Relaxed surfaces of Pd2AlGa (P21)

Miller indices refer to the conventional cell with roughly a = 9.8 Å, b = 4.9 Å, c = 4.9 Å, beta = 90.1°. A slab's termination, or an adsorbate's site, needn't be the most stable one. Unless it was free, the lattice is the bulk crystal's, which may come from another functional.

A (100) slab (4 Al, 4 Ga and 8 Pd atoms), relaxed in RPBE:
16
Lattice="4.9797 0 0 0 4.9621 0 0 0 22.75" pbc="T T F"
Ga 1.718 1.894 7.285
Pd 0.813 4.435 7.353
Ga 3.322 4.501 8.018
Pd 4.232 1.999 8.18
Al 0.721 0.491 9.723
Pd 1.743 2.991 9.716
Pd 3.177 0.515 10.633
Al 4.192 2.962 10.59
Pd 0.687 4.485 12.117
Al 1.703 2.037 12.16
Pd 4.233 2.009 13.034
Al 3.21 4.508 13.027
Pd 1.743 3 14.57
Ga 0.832 0.498 14.732
Pd 3.303 0.565 15.398
Ga 4.207 3.105 15.465

A (100) slab with H added as an adsorbate (4 Al, 4 Ga, 1 H and 8 Pd atoms), relaxed in RPBE with the first 10 atoms held:
17
Lattice="0 4.9621 0 -4.9797 0 0 0 0 22.75" pbc="T T F"
Ga -3.262 1.894 6.035
Pd -4.166 4.435 6.103
Ga -1.658 4.501 6.768
Pd -0.747 1.999 6.93
Al -4.259 0.491 8.473
Pd -3.237 2.991 8.466
Al -0.787 2.962 9.34
Pd -1.803 0.515 9.383
Al -3.277 2.037 10.91
Pd -4.293 4.485 10.867
Pd -0.757 1.997 11.807
Al -1.754 4.489 11.767
Pd -3.199 2.989 13.312
Ga -4.079 0.51 13.46
Pd -1.622 0.575 14.221
Ga -0.705 3.013 14.248
H -0.97 4.432 15.354

A (100) slab with H added as an adsorbate (4 Al, 4 Ga, 1 H and 8 Pd atoms), relaxed in RPBE with the first 10 atoms held:
17
Lattice="0 4.9621 0 -4.9797 0 0 0 0 22.75" pbc="T T F"
Ga -3.262 1.894 6.035
Pd -4.166 4.435 6.103
Ga -1.658 4.501 6.768
Pd -0.747 1.999 6.93
Al -4.259 0.491 8.473
Pd -3.237 2.991 8.466
Al -0.787 2.962 9.34
Pd -1.803 0.515 9.383
Al -3.277 2.037 10.91
Pd -4.293 4.485 10.867
Pd -0.744 1.995 11.78
Al -1.786 4.491 11.761
Pd -3.262 3.021 13.352
Ga -4.327 0.414 13.471
Pd -1.826 0.601 14.147
Ga -0.806 3.137 14.2
H -3.245 1.621 14.566

A (100) slab with CO added as an adsorbate (4 Al, 1 C, 4 Ga, 1 O and 8 Pd atoms), relaxed in RPBE with the first 10 atoms held:
18
Lattice="0 4.9621 0 -4.9797 0 0 0 0 22.75" pbc="T T F"
Ga -3.262 1.894 6.035
Pd -4.166 4.435 6.103
Ga -1.658 4.501 6.768
Pd -0.747 1.999 6.93
Al -4.259 0.491 8.473
Pd -3.237 2.991 8.466
Al -0.787 2.962 9.34
Pd -1.803 0.515 9.383
Al -3.277 2.037 10.91
Pd -4.293 4.485 10.867
Pd -0.749 1.987 11.827
Al -1.753 4.555 11.813
Pd -3.205 3.047 13.289
Ga -4.089 0.54 13.469
Ga -0.725 3.185 14.156
Pd -1.62 0.685 14.394
C -1.762 0.809 16.361
O -1.873 0.798 17.508
